Relaxed surfaces of CoTiO3 (R-3)

Miller indices refer to the conventional cell with roughly a = 5.1 Å, c = 13.9 Å. A slab's termination, or an adsorbate's site, needn't be the most stable one. Unless it was free, the lattice is the bulk crystal's, which may come from another functional.

A (0001) slab with CO added as an adsorbate (1 C, 12 Co, 37 O and 12 Ti atoms), relaxed in r2SCAN+U with the first 18 atoms held:
62
Lattice="0 8.7994 0 -7.6205 4.3997 0 0 0 23.3118" pbc="T T F"
Co -0.007 2.93 6.647
Co -2.547 7.329 6.648
Co -5.087 11.73 6.647
O -1.863 2.98 6.993
O -4.119 4.515 6.993
O -6.736 5.698 6.987
O -1.656 5.697 6.987
O -4.403 7.38 6.994
O -6.659 8.914 6.994
O -1.579 8.915 6.993
O -4.197 10.097 6.988
O -6.943 11.779 6.994
Ti -5.087 5.865 7.828
Ti -0.007 5.864 7.828
Ti -2.548 10.264 7.828
Ti -2.548 4.399 8.296
Ti -5.088 8.8 8.297
Ti -0.008 8.8 8.296
O -0.97 1.386 9.173
O -3.259 2.868 9.172
O -5.947 4.548 9.179
O -0.866 4.548 9.18
O -3.508 5.786 9.176
O -5.802 7.269 9.174
O -0.721 7.268 9.176
O -3.406 8.95 9.176
O -6.05 10.186 9.179
Co -0.008 2.934 10.102
Co -2.545 7.338 10.102
Co -5.083 11.733 10.102
Co -5.086 5.868 10.724
Co -0.006 5.868 10.708
Co -2.546 10.267 10.708
O -1.586 3.014 11.644
O -4.217 4.238 11.617
O -6.931 5.936 11.622
O -1.827 5.932 11.649
O -4.111 7.433 11.618
O -6.765 8.659 11.644
O -1.685 8.66 11.641
O -4.365 10.332 11.646
O -6.666 11.814 11.647
Ti 0 0.009 12.518
Ti -2.55 4.403 12.518
Ti -5.08 8.797 12.517
Ti -5.083 2.946 12.983
Ti -7.618 7.332 12.983
Ti -2.552 7.335 12.983
O -0.682 1.424 13.83
O -3.439 3.111 13.837
O -6.026 4.33 13.792
O -0.971 4.282 13.825
O -3.278 5.826 13.791
O -5.952 7.461 13.797
O -0.901 7.508 13.83
O -3.515 8.682 13.83
O -5.763 10.227 13.823
Co -2.545 1.474 14.142
Co -0.005 5.873 14.135
Co -5.084 5.873 14.41
C -5.084 5.866 16.357
O -5.083 5.861 17.485

A (0001) slab with H2O added as an adsorbate (12 Co, 2 H, 37 O and 12 Ti atoms), relaxed in r2SCAN+U with the first 18 atoms held:
63
Lattice="0 8.7994 0 -7.6205 4.3997 0 0 0 23.3118" pbc="T T F"
Co -0.007 2.93 6.647
Co -2.547 7.329 6.648
Co -5.087 11.73 6.647
O -1.863 2.98 6.993
O -4.119 4.515 6.993
O -6.736 5.698 6.987
O -1.656 5.697 6.987
O -4.403 7.38 6.994
O -6.659 8.914 6.994
O -1.579 8.915 6.993
O -4.197 10.097 6.988
O -6.943 11.779 6.994
Ti -5.087 5.865 7.828
Ti -0.007 5.864 7.828
Ti -2.548 10.264 7.828
Ti -2.548 4.399 8.296
Ti -5.088 8.8 8.297
Ti -0.008 8.8 8.296
O -0.97 1.386 9.175
O -3.257 2.868 9.173
O -5.947 4.548 9.18
O -0.867 4.548 9.182
O -3.507 5.786 9.177
O -5.8 7.268 9.175
O -0.725 7.27 9.175
O -3.406 8.949 9.176
O -6.051 10.187 9.174
Co -5.081 2.934 10.1
Co -0.008 2.933 10.099
Co -2.546 7.34 10.111
Co -2.543 1.469 10.709
Co -5.084 5.867 10.725
Co -0.012 5.868 10.703
O -4.209 4.246 11.623
O -6.932 5.937 11.629
O -4.107 7.428 11.623
O -6.767 8.659 11.627
O -4.368 10.338 11.63
O -6.669 11.813 11.629
O -1.585 3.006 11.666
O -1.826 5.937 11.663
O -1.684 8.67 11.656
Ti -7.604 4.395 12.514
Ti -2.551 4.409 12.538
Ti -5.076 8.8 12.51
Ti -5.071 2.939 12.977
Ti -2.553 7.335 12.999
Ti -7.604 7.352 12.969
O -3.427 3.105 13.835
O -6.035 4.294 13.771
O -0.956 4.288 13.834
O -3.262 5.828 13.824
O -5.948 7.504 13.782
O -0.899 7.521 13.842
O -3.508 8.702 13.82
O -5.765 10.226 13.812
O -0.625 1.435 13.909
Co -2.511 1.478 14.125
Co -0.001 5.888 14.141
Co -5.095 5.87 14.383
H -7.154 5.594 15.493
O -6.382 5.829 16.058
H -6.554 6.744 16.308

A (0001) slab with H2O added as an adsorbate (12 Co, 2 H, 37 O and 12 Ti atoms), relaxed in r2SCAN+U with the first 18 atoms held:
63
Lattice="0 8.7994 0 -7.6205 4.3997 0 0 0 23.3118" pbc="T T F"
Co -0.007 2.93 6.647
Co -2.547 7.329 6.648
Co -5.087 11.73 6.647
O -1.863 2.98 6.993
O -4.119 4.515 6.993
O -6.736 5.698 6.987
O -1.656 5.697 6.987
O -4.403 7.38 6.994
O -6.659 8.914 6.994
O -1.579 8.915 6.993
O -4.197 10.097 6.988
O -6.943 11.779 6.994
Ti -5.087 5.865 7.828
Ti -0.007 5.864 7.828
Ti -2.548 10.264 7.828
Ti -2.548 4.399 8.296
Ti -5.088 8.8 8.297
Ti -0.008 8.8 8.296
O -0.969 1.387 9.173
O -3.264 2.87 9.175
O -0.866 4.547 9.177
O -5.947 4.55 9.177
O -3.51 5.782 9.179
O -5.799 7.27 9.175
O -0.718 7.267 9.175
O -3.406 8.952 9.178
O -6.05 10.186 9.18
Co -5.089 2.941 10.085
Co -0.005 2.935 10.108
Co -2.545 7.332 10.1
Co -2.545 1.476 10.706
Co -5.077 5.859 10.735
Co -7.618 10.258 10.714
O -1.574 3.009 11.637
O -6.912 5.915 11.624
O -1.82 5.917 11.645
O -4.097 7.421 11.619
O -6.759 8.644 11.642
O -1.684 8.647 11.608
O -6.641 11.821 11.636
O -4.23 4.239 11.656
O -4.362 10.323 11.654
Ti -2.532 4.396 12.542
Ti -5.09 8.736 12.549
Ti -0.041 8.792 12.463
Ti -5.016 11.656 12.93
Ti -7.602 7.3 12.992
Ti -2.551 7.302 12.996
O -0.684 1.383 13.8
O -3.419 3.066 13.823
O -0.964 4.246 13.833
O -3.231 5.812 13.803
O -5.933 7.467 13.781
O -0.872 7.49 13.806
O -3.498 8.676 13.827
O -5.776 10.229 13.823
O -6.048 4.298 13.876
Co -0.016 5.839 14.17
Co -2.524 10.246 14.229
Co -4.99 5.965 14.636
H -6.36 4.168 14.792
O -5.578 5.267 16.241
H -5.474 5.73 17.074

A (0001) slab with H2O added as an adsorbate (12 Co, 2 H, 37 O and 12 Ti atoms), relaxed in r2SCAN+U with the first 18 atoms held:
63
Lattice="0 8.7994 0 -7.6205 4.3997 0 0 0 23.3118" pbc="T T F"
Co -0.007 2.93 6.647
Co -2.547 7.329 6.648
Co -5.087 11.73 6.647
O -1.863 2.98 6.993
O -4.119 4.515 6.993
O -6.736 5.698 6.987
O -1.656 5.697 6.987
O -4.403 7.38 6.994
O -6.659 8.914 6.994
O -1.579 8.915 6.993
O -4.197 10.097 6.988
O -6.943 11.779 6.994
Ti -5.087 5.865 7.828
Ti -0.007 5.864 7.828
Ti -2.548 10.264 7.828
Ti -2.548 4.399 8.296
Ti -5.088 8.8 8.297
Ti -0.008 8.8 8.296
O -0.969 1.386 9.174
O -3.256 2.868 9.172
O -5.947 4.548 9.18
O -0.867 4.547 9.183
O -3.506 5.786 9.177
O -5.8 7.268 9.175
O -0.725 7.27 9.175
O -3.406 8.949 9.176
O -6.051 10.187 9.174
Co -5.081 2.934 10.098
Co -0.008 2.932 10.099
Co -2.546 7.341 10.111
Co -2.542 1.47 10.71
Co -5.084 5.868 10.726
Co -0.013 5.867 10.703
O -4.207 4.246 11.622
O -6.933 5.938 11.629
O -4.106 7.429 11.621
O -6.767 8.659 11.627
O -4.369 10.339 11.628
O -6.67 11.814 11.627
O -1.585 3.005 11.67
O -1.826 5.937 11.664
O -1.684 8.672 11.656
Ti -7.602 4.395 12.513
Ti -2.552 4.41 12.54
Ti -5.075 8.799 12.51
Ti -5.069 2.938 12.975
Ti -2.553 7.336 12.998
Ti -7.604 7.356 12.969
O -3.427 3.104 13.835
O -6.032 4.295 13.765
O -0.956 4.291 13.835
O -3.265 5.828 13.823
O -5.946 7.504 13.779
O -0.899 7.523 13.842
O -3.507 8.703 13.819
O -5.766 10.226 13.81
O -0.621 1.437 13.915
Co -2.508 1.478 14.123
Co 0 5.89 14.143
Co -5.098 5.87 14.389
H -7.185 5.655 15.442
O -6.412 5.835 16.034
H -6.551 6.743 16.325

A (0001) slab (12 Co, 36 O and 12 Ti atoms), relaxed in r2SCAN+U with the first 18 atoms held:
60
Lattice="0 8.7994 0 -7.6205 4.3997 0 0 0 23.3118" pbc="T T F"
Co -0.007 2.93 6.647
Co -2.547 7.329 6.648
Co -5.087 11.73 6.647
O -1.863 2.98 6.993
O -4.119 4.515 6.993
O -6.736 5.698 6.987
O -1.656 5.697 6.987
O -4.403 7.38 6.994
O -6.659 8.914 6.994
O -1.579 8.915 6.993
O -4.197 10.097 6.988
O -6.943 11.779 6.994
Ti -5.087 5.865 7.828
Ti -0.007 5.864 7.828
Ti -2.548 10.264 7.828
Ti -2.548 4.399 8.296
Ti -5.088 8.8 8.297
Ti -0.008 8.8 8.296
O -0.968 1.387 9.176
O -3.261 2.869 9.174
O -5.946 4.548 9.178
O -0.867 4.548 9.179
O -3.509 5.786 9.176
O -5.801 7.269 9.174
O -0.721 7.269 9.173
O -3.406 8.948 9.179
O -6.049 10.186 9.176
Co -0.006 2.936 10.106
Co -2.545 7.335 10.107
Co -5.086 11.735 10.107
Co -5.087 5.868 10.71
Co -0.006 5.869 10.71
Co -2.546 10.267 10.711
O -1.582 3.018 11.639
O -4.225 4.256 11.636
O -6.91 5.934 11.642
O -1.831 5.935 11.64
O -4.123 7.417 11.639
O -6.765 8.656 11.637
O -1.685 8.655 11.637
O -4.371 10.335 11.642
O -6.663 11.817 11.639
Ti -0.001 0.004 12.52
Ti -2.544 4.405 12.518
Ti -5.084 8.801 12.521
Ti -5.083 2.937 12.988
Ti -0.006 2.939 12.988
Ti -2.543 7.339 12.988
O -0.689 1.424 13.821
O -3.434 3.107 13.828
O -6.053 4.289 13.821
O -0.973 4.29 13.822
O -3.229 5.824 13.82
O -5.975 7.506 13.827
O -0.894 7.506 13.828
O -3.513 8.689 13.822
O -5.769 10.224 13.821
Co -2.544 1.474 14.169
Co -5.085 5.874 14.17
Co -0.005 5.874 14.17
